Relaxed point defects in YLuS3 (Pnma)

Each is one defect in a periodic cell, named by the atoms that it adds and removes. Nearby atoms may have rearranged, and its site needn't be the most stable one. Unless it was free, the lattice is the bulk crystal's, which may come from another functional.

One interstitial Y atom (Lu12S36Y13, charge +2, atomic moments summing to 0.7 μB), loosely relaxed in r2SCAN+rVV10:
61
Lattice="7.1065 0 -6.4733 0 -9.7587 0 -7.1065 0 -12.9466" pbc="T T T"
S -2.321 -4.446 -17.22
S -0.243 -7.354 -16.984
Lu -0.048 -0.169 -16.418
Lu -0.019 -4.8 -16.11
Y -2.894 -7.137 -16.019
S 0.489 -2.428 -15.151
S -1.534 -9.123 -14.429
Y 1.005 -7.486 -14.117
S -3.093 -2.512 -14.07
S -1.181 -5.758 -13.918
Lu -3.805 -0.187 -13.182
Y -6.398 -7.112 -13.144
Lu 3.35 -0.147 -12.966
Lu -3.495 -4.866 -12.929
Lu 3.443 -4.675 -12.848
Y -0.711 -2.253 -12.729
S 3.137 -7.264 -12.384
Y -1.37 -7.88 -12.116
S 0.862 -0.053 -12.079
S -5.846 -1.016 -11.95
S -3.93 -7.37 -11.875
S -5.78 -4.312 -11.797
S 1.395 -3.608 -11.635
S -2.238 -0.626 -11.028
S -2.134 -3.981 -10.904
S 4.731 -0.583 -10.793
Y -4.206 -2.404 -9.972
S -0.294 -7.269 -9.893
Y 4.158 -7.53 -9.697
Y 2.976 -2.333 -9.695
Lu 0.037 -4.687 -9.628
Lu -0.073 -0.141 -9.53
S -4.658 -9.307 -8.916
Y -2.77 -7.245 -8.803
S 2.286 -9.223 -8.651
S 2.325 -5.711 -8.68
S -4.717 -5.384 -8.702
S 0.513 -2.419 -8.499
S 5.737 -8.783 -7.627
S 5.903 -5.423 -7.511
S -3.028 -2.405 -7.54
S -1.328 -9.142 -7.381
S -1.279 -5.38 -7.417
S 3.928 -2.534 -7.296
Y 0.639 -7.283 -6.844
Lu 3.532 -5.036 -6.501
Lu 3.604 -0.028 -6.445
Y 6.423 -2.777 -6.344
Y -0.703 -2.398 -6.074
S 3.034 -7.406 -5.474
S 1.293 -4.197 -5.401
S 1.345 -0.785 -5.264
S 4.912 -1.073 -4.482
S -0.494 -7.3 -4.327
S -2.272 -4.019 -4.294
Y 2.802 -2.638 -3.612
Lu -0.032 -4.92 -3.29
Lu -0.002 -9.693 -3.195
S 0.387 -2.407 -2.33
S 2.13 -8.718 -2.107
S 2.26 -5.482 -2.107

S in place of one Lu atom (Lu11S37Y12, charge +1), loosely relaxed in r2SCAN+rVV10:
60
Lattice="7.1065 0 -6.4733 0 -9.7587 0 -7.1065 0 -12.9466" pbc="T T T"
S -2.25 -4.28 -17.31
S -0.444 -7.447 -17.156
S -2.129 -0.938 -17.164
Lu 0.004 -5.093 -16.232
Y -2.884 -7.163 -16.001
S -0.425 -0.429 -16.003
S 0.269 -2.319 -15.185
S 2.263 -9.124 -15.119
S 2.223 -5.688 -15.032
S -1.311 -9.25 -14.278
S -1.278 -5.787 -14.064
S -3.096 -2.455 -13.927
Y 0.773 -7.524 -13.307
Y -6.442 -7.215 -13.123
Lu -3.756 -0.069 -12.965
Lu -3.471 -4.906 -12.915
Lu 3.537 -4.858 -12.948
Y -0.755 -2.305 -12.514
S -3.934 -7.349 -11.995
S 3.125 -7.296 -11.965
S 1.288 -0.604 -11.863
S -5.785 -4.253 -11.811
S 1.32 -3.95 -11.842
S -5.881 -0.852 -11.768
S -2.264 -0.589 -10.863
S -0.442 -7.293 -10.794
S -2.264 -3.978 -10.82
Y 2.875 -2.361 -9.956
Y -4.253 -2.236 -9.938
Lu -0.001 -4.865 -9.784
Lu 0.028 -9.677 -9.696
Y -2.88 -7.414 -9.46
Y 4.254 -7.376 -9.477
S 0.414 -2.397 -8.755
S 2.262 -5.634 -8.662
S 2.279 -9.025 -8.539
S -1.361 -5.633 -7.699
S 5.822 -8.949 -7.582
S 5.807 -5.58 -7.618
S -1.226 -8.995 -7.542
S -3.113 -2.416 -7.483
S 4.009 -2.415 -7.412
Y 0.673 -7.17 -6.752
Lu -3.517 -9.741 -6.514
Lu 3.598 -9.73 -6.46
Lu 3.53 -4.878 -6.537
Y 6.492 -2.614 -6.267
Y -0.659 -2.364 -6.226
S 3.109 -7.321 -5.503
S 1.23 -4.226 -5.463
S 1.485 -0.901 -5.197
S -2.242 -4.037 -4.4
S -0.426 -7.323 -4.26
S -2.231 -0.683 -4.344
Y 2.823 -2.737 -3.401
Lu -0.046 -4.9 -3.303
Lu 0.051 -9.738 -3.211
S 0.4 -2.448 -2.266
S 2.295 -5.421 -2.168
S 2.225 -8.804 -2.087

S in place of one Lu atom (Lu11S37Y12, charge -1), loosely relaxed in r2SCAN+rVV10:
60
Lattice="7.1065 0 -6.4733 0 -9.7587 0 -7.1065 0 -12.9466" pbc="T T T"
S -0.457 -7.186 -17.243
S -2.216 -3.886 -17.236
S -2.375 -0.288 -17.216
S -0.34 -0.948 -17.112
Lu 0.029 -4.911 -16.099
Y -2.703 -7.505 -15.883
S 2.3 -9.349 -15.113
S 2.207 -5.951 -15.007
S -4.829 -5.771 -14.981
S 0.581 -2.666 -14.919
S -1.308 -9.317 -14.081
S -1.319 -5.86 -14.059
S -3.195 -2.453 -13.903
Y 0.653 -7.697 -13.312
Y -6.468 -7.346 -13.15
Lu 3.476 -4.995 -12.963
Lu -3.518 -9.723 -12.935
Lu -3.494 -4.904 -12.899
Y -0.702 -2.255 -12.688
S -6.321 -0.392 -12.332
S 3.088 -7.409 -11.963
S -4.027 -7.331 -11.913
S 1.334 -4.029 -11.786
S 1.324 -0.673 -11.774
S -5.612 -3.916 -11.609
S -2.216 -3.909 -10.849
S -0.453 -7.299 -10.74
S -2.313 -0.587 -10.735
Y 2.871 -2.633 -9.908
Lu -0.064 -4.863 -9.779
Lu 0.032 -9.707 -9.661
Y -4.231 -2.253 -9.704
Y 4.213 -7.013 -9.554
Y -2.899 -7.599 -9.437
S 0.43 -2.391 -8.695
S 2.212 -8.747 -8.622
S 2.267 -5.392 -8.536
S 5.633 -8.709 -7.823
S -1.321 -5.625 -7.631
S -1.243 -9.008 -7.51
S 5.924 -5.402 -7.482
S -3.05 -2.548 -7.365
S 4.02 -2.361 -7.411
Y 0.701 -7.195 -6.749
Lu 3.531 -9.649 -6.627
Lu -3.501 -0.075 -6.461
Lu 3.618 -4.847 -6.338
Y 6.522 -2.736 -6.342
Y -0.629 -2.497 -6.19
S 3.101 -7.268 -5.44
S 1.341 -0.709 -5.376
S 1.35 -4.103 -5.321
S -2.224 -0.976 -4.368
S -0.424 -7.299 -4.277
S -2.272 -4.366 -4.301
Y 2.868 -2.247 -3.463
Lu -0.071 -9.725 -3.297
Lu 0.126 -4.929 -3.212
S 0.405 -2.449 -2.365
S 2.228 -9.15 -2.125

S in place of one Lu atom (Lu11S37Y12, charge -3), loosely relaxed in r2SCAN+rVV10:
60
Lattice="7.1065 0 -6.4733 0 -9.7587 0 -7.1065 0 -12.9466" pbc="T T T"
S -1.143 -0.529 -17.717
S -2.087 -3.922 -17.348
S -0.427 -7.171 -16.89
Lu 0.041 -4.807 -15.975
Y -2.791 -7.388 -15.785
S -4.564 -5.323 -15.246
S 2.296 -9.254 -15.118
S 2.264 -5.887 -14.996
S 0.504 -2.479 -15.031
S -1.234 -9.257 -14.072
S -1.302 -5.772 -13.936
S -3.139 -2.425 -13.918
Y 0.69 -7.639 -13.346
Lu -3.508 -9.672 -13.028
Lu 3.499 -4.941 -12.959
Lu -3.53 -4.839 -12.882
Y -6.795 -8.141 -12.671
Y -0.675 -2.152 -12.739
S 3.111 -7.371 -11.951
S -4.137 -7.291 -11.999
S -5.697 -0.812 -12.034
S 1.368 -3.955 -11.802
S 1.373 -0.602 -11.756
S -5.641 -4.055 -11.562
S -2.214 -3.817 -10.867
S -2.26 -0.48 -10.769
S -0.419 -7.228 -10.729
Y 2.917 -2.564 -9.924
Y -4.366 -2.08 -9.908
Lu -0.062 -4.775 -9.806
Lu 0.077 -9.63 -9.629
Y -2.944 -7.584 -9.578
Y 4.236 -7.126 -9.52
S 0.465 -2.343 -8.725
S 2.303 -5.414 -8.607
S 2.262 -8.817 -8.463
S 5.572 -8.987 -7.958
S -1.269 -8.801 -7.572
S -1.22 -5.403 -7.558
S 6.015 -5.707 -7.452
S -3.085 -2.492 -7.478
S 4.066 -2.436 -7.443
Y 0.792 -7.071 -6.752
Lu 3.733 -4.874 -6.453
Lu -3.457 -0.048 -6.52
Lu 3.642 -0.021 -6.366
Y -0.671 -2.712 -6.256
Y 6.625 -2.684 -6.295
S 3.216 -7.273 -5.466
S 1.334 -4.354 -5.403
S 1.316 -0.995 -5.419
S -2.163 -1.013 -4.469
S -0.436 -7.365 -4.346
S -2.252 -4.379 -4.272
S 4.114 -0.293 -3.817
Y 2.82 -2.709 -3.424
Lu 0.041 -0.018 -3.39
Lu 0.118 -5.06 -3.169
S 0.358 -2.514 -2.372
S 2.015 -8.757 -1.989

S in place of one Lu atom (Lu11S37Y12, charge -5), relaxed in r2SCAN+rVV10:
60
Lattice="7.1065 0 -6.4733 0 -9.7587 0 -7.1065 0 -12.9466" pbc="T T T"
Y -0.742 -2.088 -18.67
S -0.466 -7.088 -17.297
Lu 0.092 -4.73 -16.173
Y -2.679 -7.555 -15.993
S -0.241 -2.046 -16.035
S 2.194 -6.186 -15.128
S 2.201 -9.326 -14.987
S 1.581 -3.429 -14.448
S -1.286 -9.217 -14.106
S -1.305 -5.748 -14.146
S -3.167 -2.396 -14.026
Y 0.65 -7.612 -13.31
Y -0.488 -2.27 -13.288
Lu 3.362 -4.81 -13.166
Y -6.413 -7.46 -13.127
Lu -3.552 -9.728 -12.994
Lu -3.524 -4.8 -12.957
S 3.102 -7.321 -12.004
S -3.928 -7.238 -12.004
S -5.889 -0.312 -11.98
S -5.743 -3.893 -11.849
S 1.294 -0.709 -11.804
S 1.351 -4.049 -11.627
S -2.191 -3.698 -11.034
S -0.432 -7.245 -10.713
S -2.389 -0.436 -10.712
Y 2.877 -2.679 -9.862
Y -4.642 -1.905 -9.923
Lu -0.224 -4.731 -9.782
Lu -0.021 -9.735 -9.699
Y -2.93 -7.692 -9.514
Y 4.219 -7.085 -9.542
S 2.17 -8.738 -8.638
S 2.233 -5.4 -8.602
S 0.475 -2.361 -8.625
S 5.674 -8.925 -7.716
S 5.789 -5.678 -7.622
S -1.375 -5.555 -7.623
S -1.251 -8.912 -7.539
S -2.832 -2.349 -7.53
S 4.045 -2.362 -7.388
Y 0.674 -7.088 -6.781
Lu 3.435 -9.656 -6.568
Lu 3.63 -4.822 -6.454
Lu -3.492 -0.046 -6.44
Y -0.698 -2.556 -6.101
S 3.058 -7.238 -5.511
S 1.295 -4.208 -5.355
S 1.209 -0.74 -5.414
S -2.272 -4.338 -4.395
S 4.602 -0.362 -4.387
S -0.431 -7.332 -4.27
S 4.741 -4.009 -4.324
S -2.287 -0.923 -4.304
Y 2.828 -2.198 -3.539
Lu 0.08 -4.899 -3.154
Lu -0.058 -0.024 -3.245
S 0.393 -2.446 -2.258
S 2.239 -9.086 -2.227
S 2.258 -5.796 -2.069

S in place of one Lu atom (Lu11S37Y12, charge -2, atomic moments summing to 0.7 μB), loosely relaxed in r2SCAN+rVV10:
60
Lattice="7.1065 0 -6.4733 0 -9.7587 0 -7.1065 0 -12.9466" pbc="T T T"
S -0.43 -7.255 -17.274
S -2.212 -3.88 -17.247
S 0.244 -1.022 -17.084
Lu -0.002 -4.962 -16.158
Y -2.691 -7.64 -15.977
S 2.315 -9.295 -15.044
S 2.196 -5.933 -15.01
S 0.556 -2.759 -14.874
S -1.239 -9.372 -14.082
S -1.349 -5.934 -14.122
S -3.184 -2.45 -13.902
Y 0.653 -7.679 -13.313
Y -6.439 -7.337 -13.183
Lu -3.486 -9.697 -12.954
Lu 3.451 -4.972 -12.96
Lu -3.495 -4.908 -12.952
Y -0.723 -2.227 -12.667
S -6.121 -0.369 -12.433
S 3.078 -7.384 -11.93
S -3.999 -7.313 -11.918
S 1.305 -4.035 -11.774
S -5.655 -3.998 -11.685
S 1.334 -0.69 -11.729
S -2.246 -3.908 -10.867
S -0.457 -7.299 -10.732
S -2.344 -0.574 -10.714
Y 2.846 -2.622 -9.897
Lu -0.099 -4.854 -9.768
Y -4.338 -2.239 -9.758
Lu 0.023 -9.697 -9.639
Y 4.217 -7.018 -9.498
Y -2.909 -7.582 -9.432
S 0.394 -2.394 -8.69
S 2.199 -8.747 -8.594
S 2.243 -5.385 -8.542
S 5.638 -8.748 -7.791
S -1.342 -5.622 -7.616
S -1.261 -8.988 -7.501
S 5.886 -5.435 -7.509
S -3.093 -2.523 -7.391
S 3.997 -2.345 -7.423
Y 0.7 -7.191 -6.733
Lu 3.519 -9.641 -6.536
Lu 3.614 -4.796 -6.361
Lu -3.505 -0.057 -6.425
Y 6.49 -2.566 -6.234
Y -0.68 -2.503 -6.178
S 3.099 -7.22 -5.46
S 1.257 -0.696 -5.402
S 1.332 -4.083 -5.321
S -0.433 -7.288 -4.254
S -2.282 -4.34 -4.314
S -2.243 -0.971 -4.345
S 4.659 -0.403 -4.303
Y 2.869 -2.194 -3.467
Lu -0.081 -9.732 -3.281
Lu 0.118 -4.893 -3.191
S 0.396 -2.434 -2.311
S 2.227 -9.14 -2.15
S 2.283 -5.789 -2.078

S in place of one Lu atom (Lu11S37Y12, charge -4, atomic moments summing to 0.7 μB), relaxed in r2SCAN+rVV10:
60
Lattice="7.1065 0 -6.4733 0 -9.7587 0 -7.1065 0 -12.9466" pbc="T T T"
S -0.444 -7.118 -17.282
Lu 0.019 -4.766 -16.18
Y -2.67 -7.577 -15.985
S -0.226 -2.016 -15.933
S 2.193 -6.101 -15.116
S 2.225 -9.292 -15.025
S 1.37 -3.275 -14.497
S -1.296 -9.214 -14.084
S -1.333 -5.784 -14.145
S -3.207 -2.395 -13.99
Y 0.66 -7.612 -13.312
Lu 3.368 -4.795 -13.17
Y -6.427 -7.473 -13.14
Y -0.608 -2.185 -13.118
Lu -3.57 -9.704 -12.994
Lu -3.533 -4.819 -12.959
S 3.115 -7.3 -12.017
S -3.958 -7.236 -11.983
S -5.894 -0.333 -11.967
S -5.732 -3.88 -11.786
S 1.296 -0.65 -11.818
S 1.361 -4.015 -11.675
S -2.193 -3.704 -11.032
S -0.424 -7.234 -10.717
S -2.351 -0.441 -10.741
Y -4.59 -1.879 -9.971
Y 2.898 -2.673 -9.863
Lu -0.192 -4.736 -9.801
Lu 0.004 -9.709 -9.691
Y -2.92 -7.65 -9.511
Y 4.219 -7.105 -9.541
S 0.473 -2.358 -8.656
S 2.191 -8.755 -8.609
S 2.234 -5.406 -8.615
S 5.692 -8.96 -7.71
S 5.79 -5.692 -7.62
S -1.362 -5.533 -7.635
S -2.894 -2.368 -7.553
S -1.252 -8.908 -7.545
S 4.043 -2.38 -7.399
Y 0.676 -7.091 -6.764
Lu 3.463 -9.673 -6.531
Lu 3.625 -4.84 -6.46
Lu -3.49 -0.029 -6.456
Y -0.696 -2.584 -6.155
Y 6.413 -2.148 -5.857
S 3.072 -7.262 -5.493
S 1.297 -4.223 -5.353
S 1.237 -0.791 -5.402
S -2.274 -4.341 -4.406
S 4.697 -0.455 -4.366
S -0.427 -7.341 -4.261
S 4.765 -3.999 -4.348
S -2.272 -0.94 -4.342
Y 2.836 -2.229 -3.521
Lu -0.055 -0.04 -3.258
Lu 0.071 -4.903 -3.157
S 2.247 -9.098 -2.237
S 0.393 -2.455 -2.213
S 2.253 -5.794 -2.068

S in place of one Y atom (Lu12S37Y11, charge +1), loosely relaxed in r2SCAN+rVV10:
60
Lattice="7.1065 0 -6.4733 0 -9.7587 0 -7.1065 0 -12.9466" pbc="T T T"
S -0.461 -7.304 -17.298
S -2.267 -4.189 -17.247
S -2.256 -0.727 -17.237
Lu 0.045 -9.639 -16.186
Y -3.027 -7.279 -16.171
Lu 0.05 -4.974 -16.171
S 0.364 -2.425 -15.168
S -1.409 -8.361 -14.15
S -1.413 -6.242 -14.14
S -3.009 -2.44 -13.981
Y -6.432 -7.329 -13.274
Lu -3.589 -9.743 -13.002
Lu -3.598 -4.876 -12.984
Lu 3.438 -4.847 -13.033
Lu 3.418 -0.027 -13.026
Y -0.6 -2.447 -12.582
S 1.064 -7.331 -12.38
S -3.993 -7.314 -11.992
S 3.103 -7.315 -11.877
S -5.812 -4.113 -11.825
S -5.813 -0.723 -11.843
S 1.355 -4.063 -11.703
S 1.35 -0.829 -11.698
S -2.165 -4.141 -10.951
S -2.169 -0.732 -10.962
S -0.071 -7.336 -10.647
Y 2.901 -2.432 -9.973
Y -4.237 -2.432 -9.94
Lu 0.001 -4.781 -9.62
Lu -0.005 -0.127 -9.61
Y -2.871 -7.324 -9.542
Y 4.252 -7.343 -9.25
S -4.662 -5.432 -8.851
S -4.669 -9.192 -8.847
S 2.244 -9.047 -8.569
S 2.235 -5.643 -8.566
S 0.485 -2.457 -8.577
S -1.37 -8.974 -7.631
S 5.783 -9.039 -7.57
S -1.369 -5.705 -7.643
S 5.777 -5.63 -7.584
S 4.019 -2.45 -7.459
S -3.097 -2.434 -7.488
Y 0.629 -7.339 -6.758
Lu 3.516 -4.836 -6.465
Lu 3.524 -0.064 -6.45
Y 6.416 -2.425 -6.178
Y -0.742 -2.424 -6.126
S 3.096 -7.329 -5.653
S 1.284 -4.11 -5.327
S 1.288 -0.761 -5.324
S -2.269 -4.123 -4.442
S -2.274 -0.725 -4.427
S -0.542 -7.319 -4.255
Y 2.829 -2.455 -3.485
Lu -0.072 -4.863 -3.253
Lu -0.057 -0.016 -3.247
S 2.212 -9.002 -2.167
S 0.4 -2.438 -2.221
S 2.194 -5.606 -2.145

S in place of one Y atom (Lu12S37Y11, charge +3), loosely relaxed in r2SCAN+rVV10:
60
Lattice="7.1065 0 -6.4733 0 -9.7587 0 -7.1065 0 -12.9466" pbc="T T T"
S -0.453 -7.32 -17.171
S -2.249 -4.195 -17.223
S -2.253 -0.699 -17.23
Lu -0.013 -9.735 -16.191
Lu 0.004 -4.91 -16.187
Y -3.002 -7.3 -16.123
S 0.519 -2.439 -15.15
S 2.183 -6.288 -15.063
S 2.143 -8.4 -15.012
S -2.994 -2.42 -13.951
S -1.269 -8.927 -13.898
S -1.26 -5.722 -13.904
Y -6.439 -7.308 -13.255
S -0.2 -7.324 -13.052
Lu 3.531 -9.619 -12.885
Lu 3.543 -5.044 -12.927
Lu -3.633 -4.817 -12.92
Lu -3.655 -0.034 -12.927
Y -0.6 -2.431 -12.608
S -3.931 -7.305 -12.025
S 3.158 -7.322 -11.821
S 1.357 -4.105 -11.836
S 1.35 -0.788 -11.806
S -5.78 -4.109 -11.727
S -5.795 -0.763 -11.736
S -0.294 -7.319 -10.991
S -2.212 -4.137 -10.85
S -2.247 -0.621 -10.804
Y 2.936 -2.469 -10.045
Y -4.135 -2.416 -10.014
Lu 0.081 -4.784 -9.703
Lu 0.101 -0.126 -9.661
Y -2.681 -7.427 -9.628
Y 4.286 -7.309 -9.431
S 0.503 -2.46 -8.682
S 2.243 -8.962 -8.582
S 2.246 -5.647 -8.592
S -1.342 -5.742 -7.78
S -1.313 -9.021 -7.681
S 5.83 -9.034 -7.564
S 5.837 -5.577 -7.566
S -3.187 -2.448 -7.516
S 4.012 -2.438 -7.482
Y 0.653 -7.325 -6.725
Lu 3.538 -4.85 -6.494
Lu 3.543 -0.025 -6.496
Y -0.731 -2.405 -6.212
Y 6.404 -2.449 -6.236
S 3.125 -7.315 -5.581
S 1.3 -4.089 -5.361
S 1.31 -0.761 -5.348
S -2.205 -4.142 -4.455
S -2.224 -0.749 -4.406
S -0.353 -7.313 -4.185
Y 2.835 -2.439 -3.509
Lu 0.011 -4.86 -3.247
Lu 0.005 -0.006 -3.237
S 0.475 -2.433 -2.189
S 2.275 -9.008 -2.122
S 2.28 -5.595 -2.113

S in place of one Y atom (Lu12S37Y11, charge -1), loosely relaxed in r2SCAN+rVV10:
60
Lattice="7.1065 0 -6.4733 0 -9.7587 0 -7.1065 0 -12.9466" pbc="T T T"
S -2.237 -4.266 -17.285
S -2.208 -0.816 -17.291
S -0.414 -7.378 -17.233
Lu 0.153 -5.006 -16.205
Lu 0.142 -0.003 -16.244
Y -2.958 -7.255 -16.116
S 0.373 -2.499 -15.214
S -1.432 -8.952 -14.241
S -1.394 -5.742 -14.182
S -3.053 -2.436 -13.978
S -0.313 -7.373 -13.484
Y -6.392 -7.149 -13.247
Lu 3.447 -9.666 -12.898
Lu 3.479 -4.912 -12.892
Lu -3.6 -4.835 -12.89
Lu -3.65 -0.024 -12.871
Y -0.632 -2.441 -12.631
S 3.095 -7.293 -11.987
S -5.943 -4.333 -11.993
S -3.908 -7.314 -11.944
S -5.792 -0.979 -11.841
S 1.283 -0.765 -11.781
S 1.307 -4.073 -11.734
S -2.166 -4.072 -10.911
S -2.173 -0.798 -10.917
S -0.366 -7.345 -10.265
Y 2.825 -2.366 -9.98
Y -4.151 -2.435 -9.733
Lu -0.021 -0.043 -9.658
Y 4.244 -7.414 -9.578
Lu -0.001 -4.875 -9.646
Y -2.813 -7.318 -9.313
S -4.613 -9.317 -8.823
S -4.577 -5.282 -8.828
S 2.29 -9.104 -8.599
S 2.282 -5.692 -8.614
S 0.442 -2.46 -8.624
S 5.775 -5.591 -7.662
S 5.84 -8.935 -7.553
S -1.278 -9.185 -7.454
S -1.326 -5.596 -7.503
S 3.975 -2.452 -7.47
S -3.136 -2.411 -7.304
Y 0.64 -7.36 -6.909
Lu 3.522 -4.897 -6.509
Lu 3.599 -0.025 -6.471
Y 6.364 -2.55 -6.238
Y -0.711 -2.303 -6.16
S 3.062 -7.337 -5.565
S 1.317 -4.061 -5.368
S 1.383 -0.75 -5.261
S -2.251 -4.018 -4.364
S -0.363 -7.3 -4.275
S -2.288 -0.628 -4.276
Y 2.87 -2.525 -3.515
Lu -0.029 -4.86 -3.31
Lu 0.018 -9.719 -3.194
S 2.29 -5.522 -2.168
S 0.43 -2.421 -2.25
S 2.244 -8.896 -2.06

S in place of one Y atom (Lu12S37Y11, charge -3), loosely relaxed in r2SCAN+rVV10:
60
Lattice="7.1065 0 -6.4733 0 -9.7587 0 -7.1065 0 -12.9466" pbc="T T T"
S -2.277 -4.146 -17.308
S -2.28 -0.798 -17.3
S -0.448 -7.346 -17.216
Lu 0.04 -9.733 -16.15
Lu 0.042 -4.957 -16.139
Y -2.828 -7.327 -15.849
S 0.336 -2.465 -15.266
S -1.393 -9.036 -14.148
S -1.385 -5.675 -14.146
S -3.212 -2.443 -13.973
Y -6.405 -7.248 -13.202
Lu -3.566 -9.748 -12.979
Lu 3.408 -9.665 -12.989
S 2.19 -7.306 -13.024
Lu 3.401 -4.95 -12.992
Lu -3.538 -4.889 -12.992
Y -0.703 -2.404 -12.757
S -5.925 -4.235 -11.953
S -4.002 -7.321 -11.947
S -5.879 -0.805 -11.904
S 3.88 -7.308 -11.758
S 1.299 -4.042 -11.764
S 1.306 -0.79 -11.761
S -2.182 -4.019 -10.98
S -2.189 -0.821 -10.96
S -0.541 -7.305 -10.508
Y 2.792 -2.419 -10.024
Y -4.246 -2.438 -9.931
Lu -0.076 -9.726 -9.741
Lu -0.075 -4.88 -9.744
Y -2.96 -7.321 -9.359
Y 4.238 -7.336 -9.099
S -4.593 -9.476 -8.982
S -4.574 -5.147 -8.994
S 0.391 -2.428 -8.673
S 2.195 -5.636 -8.555
S 2.198 -9.021 -8.543
S 5.749 -5.587 -7.552
S -1.326 -9.075 -7.538
S 5.773 -9.017 -7.515
S -1.328 -5.536 -7.542
S 3.929 -2.441 -7.487
S -3.203 -2.425 -7.405
Y 0.609 -7.304 -6.801
Lu 3.467 -4.847 -6.427
Lu 3.484 -0.045 -6.411
Y 6.358 -2.483 -6.177
Y -0.822 -2.427 -6.213
S 3.071 -7.325 -5.493
S 1.236 -4.106 -5.334
S 1.26 -0.789 -5.296
S -2.299 -4.084 -4.391
S -2.3 -0.758 -4.374
S -0.51 -7.316 -4.174
Y 2.825 -2.478 -3.48
Lu -0.09 -4.853 -3.244
Lu -0.081 -0.017 -3.214
S 2.19 -5.623 -2.154
S 0.36 -2.44 -2.232
S 2.16 -8.951 -2.109

S in place of one Y atom (Lu12S37Y11, charge -5), relaxed in r2SCAN+rVV10:
60
Lattice="7.1065 0 -6.4733 0 -9.7587 0 -7.1065 0 -12.9466" pbc="T T T"
S -0.423 -7.14 -17.22
S -2.29 -0.566 -17.242
Lu 0.02 -4.712 -16.203
Y -2.825 -7.39 -15.907
Lu 0.542 -9.22 -15.81
S 0.376 -2.169 -15.343
S -1.437 -8.855 -14.166
S -1.375 -5.401 -14.173
S 1.858 -7.517 -14.097
S -3.197 -2.411 -14.01
Y -6.427 -7.496 -13.225
Lu -3.493 -9.755 -12.973
Lu 3.312 -9.538 -13.02
Lu 3.246 -5.284 -12.954
Lu -3.636 -4.832 -13.037
Y -0.624 -2.721 -12.879
S -4.011 -7.264 -12.032
S -5.842 -3.84 -11.915
S -5.944 -0.332 -11.877
S 1.29 -0.912 -11.771
S 1.277 -4.228 -11.675
S 3.322 -7.412 -11.501
S -2.003 -1.124 -11.201
S -2.215 -4.27 -10.941
S -0.623 -7.472 -10.402
Y 2.787 -2.488 -10.05
Y -4.109 -2.471 -9.922
Lu -0.135 -0.122 -9.691
Lu -0.1 -5.046 -9.648
Y -3.155 -7.119 -9.475
S -4.001 -9.676 -9.2
Y 4.227 -7.411 -9.173
S -4.649 -4.937 -8.973
S 0.377 -2.582 -8.646
S 2.152 -9.098 -8.514
S 2.152 -5.722 -8.448
S 5.756 -9.153 -7.526
S -1.443 -5.757 -7.491
S 5.758 -5.716 -7.536
S 3.947 -2.429 -7.486
S -1.192 -9.415 -7.308
S -3.298 -2.535 -7.28
Y 0.576 -7.472 -6.738
Lu 3.492 -4.816 -6.429
Lu 3.459 -0.015 -6.393
Y -0.914 -2.368 -6.213
Y 6.362 -2.122 -6.112
S 3.074 -7.296 -5.48
S 1.268 -4.031 -5.255
S 1.255 -0.77 -5.31
S -2.332 -4.183 -4.396
S 4.846 -3.926 -4.418
S -2.368 -0.746 -4.316
S -0.404 -7.346 -4.128
Y 2.831 -2.276 -3.497
Lu -0.107 -0.053 -3.255
Lu -0.105 -4.865 -3.213
S 2.214 -9.103 -2.169
S 0.361 -2.442 -2.19
S 2.15 -5.766 -2.11

S in place of one Y atom (Lu12S37Y11, charge +2, atomic moments summing to 0.7 μB), loosely relaxed in r2SCAN+rVV10:
60
Lattice="7.1065 0 -6.4733 0 -9.7587 0 -7.1065 0 -12.9466" pbc="T T T"
S -0.461 -7.307 -17.288
S -2.278 -4.186 -17.243
S -2.269 -0.726 -17.244
Lu 0.022 -9.65 -16.186
Y -3.02 -7.288 -16.179
Lu 0.027 -4.971 -16.174
S 0.364 -2.427 -15.171
S -1.386 -8.36 -14.124
S -1.387 -6.253 -14.115
S -3.024 -2.444 -13.986
Y -6.431 -7.325 -13.26
Lu 3.472 -4.796 -13.065
Lu 3.468 -0.079 -13.06
Lu -3.595 -9.741 -13.013
Lu -3.599 -4.889 -12.998
Y -0.647 -2.441 -12.614
S 1.055 -7.355 -12.254
S -3.989 -7.318 -11.991
S 3.082 -7.315 -11.85
S -5.806 -4.126 -11.822
S 1.338 -0.816 -11.755
S -5.811 -0.723 -11.838
S 1.345 -4.058 -11.739
S -2.159 -4.148 -10.962
S -2.166 -0.724 -10.972
S -0.067 -7.329 -10.56
Y -4.257 -2.437 -9.969
Y 2.928 -2.428 -9.949
Lu -0.003 -4.735 -9.605
Lu -0.011 -0.164 -9.607
Y -2.928 -7.323 -9.532
Y 4.271 -7.334 -9.193
S -4.697 -9.188 -8.819
S -4.692 -5.44 -8.824
S 2.241 -9.052 -8.598
S 2.233 -5.627 -8.584
S 0.514 -2.448 -8.552
S -1.371 -8.953 -7.654
S -1.37 -5.711 -7.656
S 5.795 -9.042 -7.571
S 5.791 -5.615 -7.578
S -3.04 -2.437 -7.538
S 4.027 -2.448 -7.467
Y 0.634 -7.336 -6.752
Lu 3.524 -4.83 -6.466
Lu 3.53 -0.064 -6.462
Y 6.424 -2.435 -6.181
Y -0.711 -2.428 -6.096
S 3.107 -7.328 -5.674
S 1.288 -4.123 -5.335
S 1.29 -0.744 -5.338
S -2.28 -4.133 -4.446
S -2.283 -0.726 -4.434
S -0.58 -7.319 -4.266
Y 2.82 -2.45 -3.488
Lu -0.063 -4.87 -3.255
Lu -0.05 -0.01 -3.25
S 2.212 -8.998 -2.174
S 2.199 -5.615 -2.157
S 0.384 -2.439 -2.236
